Relaxed structures: P63/mmc Zr3Al3C5(0001) on Pnma LaInO3(110)

6 cells of Zr3Al3C5(0001) on 1 of LaInO3(110), with [1-100] along [001]; the film is strained by +1.1% and −1.2% in the plane and +0.1% along its normal. The learned potential PET-MAD placed the film on the substrate, for up to three pairs of terminations. DFT then relaxed up to 6 Å on each side of the interface, with the rest of the substrate held and the rest of the film rigid, and the same atoms of each slab alone.

The interface (18 Al, 30 C, 16 In, 16 La, 48 O and 18 Zr atoms), relaxed in r2SCAN+rVV10:
146
Lattice="5.7234 0 0 0 10.1474 0 0 0 46.08" pbc="T T F"
O 0.668 5.764 6.528
La 2.809 5.466 6.95
O 3.663 7.589 7.023
O 4.089 3.306 7.135
In 5.558 7.076 7.806
In 2.741 2.126 8.012
O 1.356 0.714 8.33
O 1.981 3.936 8.826
La 2.848 8.905 8.788
La 5.44 3.558 9.142
O 4.513 5.686 9.092
O 1.663 6.863 9.105
O 5.189 8.66 9.208
O 4.035 1.358 9.516
In 0.092 0.33 10.144
In 2.763 5.366 10.269
O 1.777 9.391 10.909
O 0.679 2.157 11.111
La 0.077 7.258 11.157
O 3.948 3.884 11.357
O 1.099 5.121 11.552
O 3.492 6.892 11.628
La 2.974 1.727 11.695
O 4.627 9.796 11.92
In 0 3.621 12.613
In 2.862 8.694 12.613
O 1.121 7.602 13.278
O 2.208 0.373 13.597
La 2.772 5.474 13.559
O 4.603 2.17 13.774
O 1.741 3.333 13.859
O 5.069 5.13 14.036
La 5.634 0.028 14.075
O 3.982 8.048 14.355
In 2.862 1.882 15.021
In 0 6.955 15.021
O 1.741 5.863 15.686
La 0.089 3.735 15.967
O 0.654 8.781 16.006
O 3.982 0.431 16.182
O 1.121 1.594 16.267
O 3.516 3.391 16.444
La 2.951 8.437 16.483
O 4.603 6.309 16.763
In 0 0.143 17.429
In 2.862 5.217 17.429
O 1.121 4.124 18.094
La 2.772 1.997 18.375
O 2.208 7.042 18.414
O 4.603 8.839 18.59
O 1.741 10.002 18.675
O 5.069 1.652 18.852
La 5.634 6.698 18.891
O 3.982 4.57 19.171
In 0 3.478 19.837
In 2.862 8.551 19.837
O 1.713 2.329 20.593
La 0.09 0.272 20.825
O 0.67 5.285 20.782
O 1.068 8.292 20.993
O 3.926 7.101 21.051
O 3.51 9.987 21.294
La 2.958 4.933 21.425
O 4.627 2.778 21.548
In 0 6.83 22.103
In 2.922 1.655 22.302
O 1.254 0.516 23.097
La 2.779 8.586 23.244
O 2.285 3.481 23.283
O 1.737 6.515 23.274
O 4.693 5.197 23.37
La 0.003 3.053 23.61
O 5.053 8.351 23.648
O 4.241 1.14 23.875
In 0.026 0.013 24.837
In 3.105 4.319 25.085
La 0.105 6.529 25.087
O 1.016 4.431 25.744
O 3.521 6.355 25.794
O 1.215 8.515 25.772
Al 0.881 1.304 27.424
Al 3.826 3.033 27.425
Al 0.958 4.618 27.496
Al 3.733 6.438 27.516
Al 1.056 8.246 27.504
Al 3.843 9.814 27.582
C 0.024 6.433 28.12
C 2.851 1.332 28.152
C 5.704 2.989 28.289
C 2.896 8.157 28.331
C 2.844 4.706 28.364
C 5.722 9.808 28.38
Zr 4.774 1.345 29.786
Zr 1.896 3.034 29.754
Zr 4.734 4.698 29.751
Zr 1.891 6.398 29.76
Zr 4.764 8.117 29.78
Zr 1.887 9.809 29.8
C 0.944 1.338 31.078
C 3.807 3.04 31.066
C 0.946 4.725 31.057
C 3.809 6.41 31.056
C 0.953 8.096 31.075
C 3.812 9.786 31.088
Zr 2.853 1.34 32.44
Zr 5.716 3.032 32.44
Zr 2.855 4.713 32.444
Zr 5.723 6.401 32.428
Zr 2.86 8.098 32.446
Zr 5.715 9.794 32.459
C 4.758 1.336 33.841
C 1.896 3.028 33.841
C 4.758 4.719 33.841
C 1.896 6.41 33.841
C 4.758 8.101 33.841
C 1.896 9.793 33.841
Zr 0.95 1.337 35.096
Zr 3.811 3.028 35.096
Zr 0.95 4.719 35.096
Zr 3.811 6.41 35.096
Zr 0.95 8.102 35.096
Zr 3.811 9.793 35.096
C 2.85 1.338 36.522
C 5.712 3.029 36.522
C 2.85 4.72 36.522
C 5.712 6.411 36.522
C 2.85 8.103 36.522
C 5.712 9.794 36.522
Al 4.76 1.339 37.402
Al 1.899 3.03 37.402
Al 4.76 4.722 37.402
Al 1.899 6.413 37.402
Al 4.76 8.104 37.402
Al 1.899 9.795 37.402
C 4.768 1.335 39.369
C 1.906 3.026 39.369
C 4.768 4.718 39.369
C 1.906 6.409 39.369
C 4.768 8.1 39.369
C 1.906 9.791 39.369
Al 2.84 1.336 39.571
Al 5.702 3.028 39.571
Al 2.84 4.719 39.571
Al 5.702 6.41 39.571
Al 2.84 8.101 39.571
Al 5.702 9.793 39.571

The strained slab of P63/mmc Zr3Al3C5(0001) alone (18 Al, 30 C and 18 Zr atoms), relaxed in r2SCAN+rVV10:
66
Lattice="5.7234 0 0 0 10.1474 0 0 0 25.6" pbc="T T F"
Al 0.93 1.291 6.805
Al 3.792 2.981 6.805
Al 0.93 4.673 6.805
Al 3.792 6.364 6.805
Al 0.93 8.055 6.805
Al 3.792 9.746 6.805
C 2.848 1.29 7.324
C 5.709 2.982 7.325
C 2.849 4.673 7.325
C 5.71 6.364 7.325
C 2.848 8.056 7.325
C 5.71 9.747 7.325
Zr 4.732 1.29 9.049
Zr 1.87 2.982 9.049
Zr 4.732 4.673 9.049
Zr 1.871 6.364 9.049
Zr 4.732 8.055 9.049
Zr 1.87 9.746 9.049
C 0.926 1.29 10.259
C 3.787 2.981 10.259
C 0.926 4.673 10.259
C 3.787 6.364 10.259
C 0.926 8.055 10.259
C 3.787 9.746 10.259
Zr 2.836 1.29 11.659
Zr 5.697 2.981 11.659
Zr 2.836 4.673 11.659
Zr 5.697 6.364 11.659
Zr 2.836 8.055 11.659
Zr 5.697 9.746 11.659
C 4.743 1.29 13.047
C 1.881 2.981 13.047
C 4.743 4.672 13.047
C 1.881 6.364 13.047
C 4.743 8.055 13.047
C 1.881 9.746 13.047
Zr 0.934 1.29 14.303
Zr 3.796 2.981 14.303
Zr 0.934 4.673 14.303
Zr 3.796 6.364 14.303
Zr 0.934 8.055 14.303
Zr 3.796 9.746 14.303
C 2.835 1.291 15.729
C 5.697 2.982 15.729
C 2.835 4.674 15.729
C 5.697 6.365 15.729
C 2.835 8.056 15.729
C 5.697 9.747 15.729
Al 4.745 1.293 16.608
Al 1.883 2.984 16.608
Al 4.745 4.675 16.608
Al 1.883 6.366 16.608
Al 4.745 8.058 16.608
Al 1.883 9.749 16.608
C 4.753 1.289 18.575
C 1.891 2.98 18.575
C 4.753 4.671 18.575
C 1.891 6.362 18.575
C 4.753 8.053 18.575
C 1.891 9.745 18.575
Al 2.825 1.29 18.777
Al 5.687 2.981 18.777
Al 2.825 4.672 18.777
Al 5.687 6.364 18.777
Al 2.825 8.055 18.777
Al 5.687 9.746 18.777

The interface (18 Al, 30 C, 16 In, 16 La, 48 O and 18 Zr atoms), relaxed in r2SCAN+rVV10:
146
Lattice="5.7234 0 0 0 10.1474 0 0 0 46.08" pbc="T T F"
La 5.609 0.498 6.589
O 0.737 8.513 6.76
O 3.375 0.249 6.863
O 4.89 2.654 7.195
In 2.994 2.065 7.921
In 0.007 7.11 7.964
O 1.124 0.946 8.5
La 2.651 9.033 8.725
O 2.217 3.757 8.807
O 4.752 5.682 9.009
La 5.673 3.448 9.247
O 1.713 6.885 9.177
O 4.955 8.644 9.253
O 3.942 1.289 9.656
In 2.879 5.358 10.096
In 5.693 0.265 10.294
O 1.721 9.359 10.895
O 0.633 2.089 11.225
La 0.08 7.17 11.202
O 4.004 3.936 11.334
O 1.165 5.04 11.457
O 3.497 6.851 11.624
La 2.934 1.807 11.716
O 4.604 9.766 12.006
In 0 3.621 12.615
In 2.862 8.694 12.615
O 1.121 7.602 13.28
O 2.208 0.373 13.6
La 2.772 5.474 13.561
O 4.603 2.17 13.776
O 1.741 3.333 13.861
O 5.069 5.13 14.038
La 5.634 0.028 14.077
O 3.982 8.048 14.357
In 2.862 1.882 15.023
In 0 6.955 15.023
O 1.741 5.863 15.688
La 0.089 3.735 15.969
O 0.654 8.781 16.008
O 3.982 0.431 16.184
O 1.121 1.594 16.269
O 3.516 3.391 16.446
La 2.951 8.437 16.485
O 4.603 6.309 16.765
In 0 0.143 17.431
In 2.862 5.217 17.431
O 1.121 4.124 18.096
La 2.772 1.997 18.377
O 2.208 7.042 18.416
O 4.603 8.839 18.593
O 1.741 10.002 18.677
O 5.069 1.652 18.854
La 5.634 6.698 18.893
O 3.982 4.57 19.174
In 0 3.478 19.839
In 2.862 8.551 19.839
O 1.663 2.303 20.533
La 0.11 0.236 20.906
O 0.637 5.292 20.859
O 4.007 7.154 21.059
O 1.138 8.29 21.127
O 3.531 10.045 21.199
La 2.98 5.01 21.361
O 4.596 2.978 21.526
In 2.981 1.752 22.044
In 0.018 6.783 22.365
La 2.813 8.499 23.137
O 1.524 0.566 23.233
O 1.902 6.375 23.243
O 2.382 3.426 23.362
O 4.539 5.357 23.419
O 4.536 1.191 23.507
O 5.096 8.405 23.597
La 0 3.348 23.685
In 2.878 5.114 24.803
In 0.007 9.953 24.812
La 2.913 1.417 25.098
O 1.973 9.175 25.549
O 4.286 3.465 25.676
O 1.28 2.707 25.86
Al 1.876 5.606 27.348
Al 1.883 9.007 27.313
Al 4.781 0.501 27.443
Al 4.634 3.848 27.352
Al 1.655 2.406 27.533
Al 4.689 7.284 27.534
C 5.628 5.592 28.05
C 2.772 0.618 28.078
C 2.793 7.33 28.17
C 5.672 8.947 28.193
C 2.754 3.96 28.322
C 5.576 2.228 28.35
Zr 0.877 0.561 29.698
Zr 3.721 2.256 29.69
Zr 0.857 3.948 29.725
Zr 3.72 5.598 29.708
Zr 0.912 7.332 29.692
Zr 3.755 9.007 29.712
C 4.684 0.538 30.993
C 1.803 2.242 31.009
C 4.671 3.943 31.01
C 1.823 5.64 30.995
C 4.69 7.327 30.993
C 1.83 9.005 30.982
Zr 2.77 0.558 32.365
Zr 5.629 2.249 32.381
Zr 2.768 3.929 32.383
Zr 5.632 5.632 32.367
Zr 2.783 7.318 32.375
Zr 5.639 9.011 32.375
C 0.87 0.554 33.77
C 3.732 2.245 33.77
C 0.87 3.936 33.77
C 3.732 5.628 33.77
C 0.87 7.319 33.77
C 3.732 9.01 33.77
Zr 4.678 0.554 35.026
Zr 1.817 2.245 35.026
Zr 4.678 3.937 35.026
Zr 1.817 5.628 35.026
Zr 4.678 7.319 35.026
Zr 1.817 9.01 35.026
C 2.778 0.555 36.452
C 5.639 2.247 36.452
C 2.778 3.938 36.452
C 5.639 5.629 36.452
C 2.778 7.32 36.452
C 5.639 9.011 36.452
Al 0.868 0.557 37.331
Al 3.729 2.248 37.331
Al 0.868 3.939 37.331
Al 3.729 5.63 37.331
Al 0.868 7.322 37.331
Al 3.729 9.013 37.331
C 0.86 0.553 39.298
C 3.722 2.244 39.298
C 0.86 3.935 39.298
C 3.722 5.626 39.298
C 0.86 7.318 39.298
C 3.722 9.009 39.298
Al 2.787 0.554 39.5
Al 5.649 2.245 39.5
Al 2.787 3.936 39.5
Al 5.649 5.628 39.5
Al 2.787 7.319 39.5
Al 5.649 9.01 39.5

The interface (18 Al, 30 C, 16 In, 16 La, 48 O and 18 Zr atoms), relaxed in r2SCAN+rVV10:
146
Lattice="5.7234 0 0 0 10.1474 0 0 0 46.08" pbc="T T F"
O 0.668 5.764 6.577
La 2.809 5.466 6.999
O 3.663 7.589 7.072
O 4.089 3.306 7.184
In 5.558 7.076 7.855
In 2.741 2.126 8.061
O 1.356 0.714 8.379
La 2.848 8.905 8.836
O 1.981 3.936 8.875
O 4.513 5.686 9.141
La 5.44 3.558 9.191
O 1.663 6.863 9.154
O 5.189 8.66 9.257
O 4.035 1.358 9.565
In 0.092 0.33 10.193
In 2.763 5.366 10.318
O 1.777 9.391 10.958
O 0.679 2.157 11.16
La 0.077 7.258 11.206
O 3.948 3.884 11.405
O 1.099 5.121 11.601
La 2.974 1.727 11.744
O 3.492 6.892 11.676
O 4.627 9.796 11.969
In 0 3.621 12.662
In 2.862 8.694 12.662
O 1.121 7.602 13.327
O 2.208 0.373 13.646
La 2.772 5.474 13.608
O 4.603 2.17 13.823
O 1.741 3.333 13.908
La 5.634 0.028 14.123
O 5.069 5.13 14.085
O 3.982 8.048 14.404
In 2.862 1.882 15.07
In 0 6.955 15.07
O 1.741 5.863 15.735
La 0.089 3.735 16.016
O 0.654 8.781 16.054
O 3.982 0.431 16.231
O 1.121 1.594 16.316
O 3.516 3.391 16.493
La 2.951 8.437 16.532
O 4.603 6.309 16.812
In 0 0.143 17.478
In 2.862 5.217 17.478
O 1.121 4.124 18.143
La 2.772 1.997 18.424
O 2.208 7.042 18.462
O 4.603 8.839 18.639
O 1.741 10.002 18.724
O 5.069 1.652 18.901
La 5.634 6.698 18.94
O 3.982 4.57 19.22
In 0 3.478 19.886
In 2.862 8.551 19.886
O 1.752 2.392 20.631
O 0.629 5.29 20.842
La 0.088 0.299 20.917
O 3.957 7.067 20.969
O 1.099 8.319 21.088
La 2.93 4.92 21.327
O 3.49 10.045 21.39
O 4.651 2.775 21.618
In 5.678 6.864 22.134
In 2.943 1.708 22.413
O 1.208 0.707 23.192
O 2.33 3.549 23.315
O 1.728 6.476 23.271
O 4.571 5.314 23.369
La 2.697 8.628 23.383
O 5.017 8.504 23.505
La 0.004 3.215 23.702
O 4.259 1.351 24.169
In 2.783 5.121 24.682
In 5.652 0.033 24.863
La 5.704 6.796 25.151
O 0.908 4.67 25.515
O 3.414 6.899 25.53
O 1.301 8.776 25.465
Al 1.066 8.567 27.345
Al 0.916 4.941 27.375
Al 3.644 6.82 27.379
Al 3.73 0.034 27.684
C 5.686 0.036 27.655
Al 0.912 1.741 27.702
Al 3.764 3.367 27.702
C 0.014 6.793 27.68
C 2.847 5.071 27.796
C 2.817 1.707 27.857
C 5.664 3.365 27.887
C 2.89 8.497 27.945
Al 5.698 6.788 29.687
Al 5.697 10.134 29.745
Al 2.829 1.705 29.816
Al 5.694 3.417 29.816
Al 2.826 5.109 29.765
Al 2.834 8.452 29.834
C 0.916 1.687 30.635
C 0.912 8.474 30.64
C 3.805 0.019 30.653
C 3.781 3.403 30.667
C 0.928 5.1 30.652
C 3.799 6.77 30.665
Zr 1.888 0.012 32.085
Zr 4.755 1.703 32.085
Zr 1.894 3.405 32.086
Zr 4.748 5.098 32.072
Zr 1.881 6.773 32.074
Zr 4.754 8.463 32.078
C 5.698 0.015 33.388
C 2.836 1.706 33.388
C 5.698 3.397 33.388
C 2.836 5.088 33.388
C 5.698 6.779 33.388
C 2.836 8.471 33.388
Zr 3.786 0.014 34.774
Zr 0.924 1.705 34.774
Zr 3.786 3.396 34.774
Zr 0.924 5.088 34.774
Zr 3.786 6.779 34.774
Zr 0.924 8.47 34.774
C 1.875 0.012 36.172
C 4.736 1.703 36.172
C 1.875 3.394 36.172
C 4.736 5.086 36.172
C 1.875 6.777 36.172
C 4.736 8.468 36.172
Zr 5.681 0.013 37.382
Zr 2.82 1.704 37.382
Zr 5.681 3.396 37.382
Zr 2.82 5.087 37.382
Zr 5.681 6.778 37.382
Zr 2.82 8.469 37.382
C 3.793 0.013 39.165
C 0.932 1.704 39.165
C 3.793 3.395 39.165
C 0.932 5.087 39.165
C 3.793 6.778 39.165
C 0.932 8.469 39.165
Al 1.874 0.014 39.601
Al 4.736 1.705 39.601
Al 1.874 3.396 39.601
Al 4.736 5.088 39.601
Al 1.874 6.779 39.601
Al 4.736 8.47 39.601

The strained slab of P63/mmc Zr3Al3C5(0001) alone (18 Al, 30 C and 18 Zr atoms), relaxed in r2SCAN+rVV10:
66
Lattice="5.7234 0 0 0 10.1474 0 0 0 25.6" pbc="T T F"
Al 3.764 0.014 6.807
Al 0.902 1.705 6.807
Al 3.763 3.397 6.807
Al 0.902 5.088 6.807
Al 3.764 6.779 6.807
Al 0.902 8.47 6.807
C 5.695 0.014 7.004
C 2.833 1.705 7.004
C 5.695 3.397 7.004
C 2.833 5.088 7.004
C 5.695 6.779 7.004
C 2.834 8.47 7.004
Al 5.689 0.014 8.973
Al 2.827 1.706 8.973
Al 5.689 3.397 8.973
Al 2.827 5.088 8.973
Al 5.689 6.779 8.973
Al 2.827 8.47 8.973
C 3.782 0.014 9.853
C 0.92 1.706 9.853
C 3.782 3.397 9.853
C 0.92 5.088 9.853
C 3.782 6.779 9.853
C 0.92 8.47 9.853
Zr 1.883 0.014 11.277
Zr 4.745 1.705 11.277
Zr 1.883 3.397 11.277
Zr 4.745 5.088 11.277
Zr 1.883 6.779 11.277
Zr 4.745 8.47 11.277
C 5.692 0.015 12.587
C 2.83 1.706 12.587
C 5.692 3.397 12.587
C 2.83 5.088 12.587
C 5.692 6.779 12.587
C 2.83 8.471 12.587
Zr 3.78 0.014 13.973
Zr 0.918 1.705 13.973
Zr 3.78 3.396 13.973
Zr 0.918 5.087 13.973
Zr 3.78 6.779 13.973
Zr 0.918 8.47 13.973
C 1.869 0.012 15.372
C 4.731 1.703 15.372
C 1.869 3.394 15.372
C 4.731 5.086 15.372
C 1.869 6.777 15.372
C 4.731 8.468 15.372
Zr 5.675 0.013 16.582
Zr 2.814 1.704 16.582
Zr 5.675 3.395 16.582
Zr 2.814 5.087 16.582
Zr 5.675 6.778 16.582
Zr 2.814 8.469 16.582
C 3.787 0.013 18.365
C 0.926 1.704 18.365
C 3.787 3.395 18.365
C 0.926 5.087 18.365
C 3.787 6.778 18.365
C 0.926 8.469 18.365
Al 1.868 0.014 18.801
Al 4.73 1.705 18.801
Al 1.868 3.396 18.801
Al 4.73 5.087 18.801
Al 1.868 6.779 18.801
Al 4.73 8.47 18.801
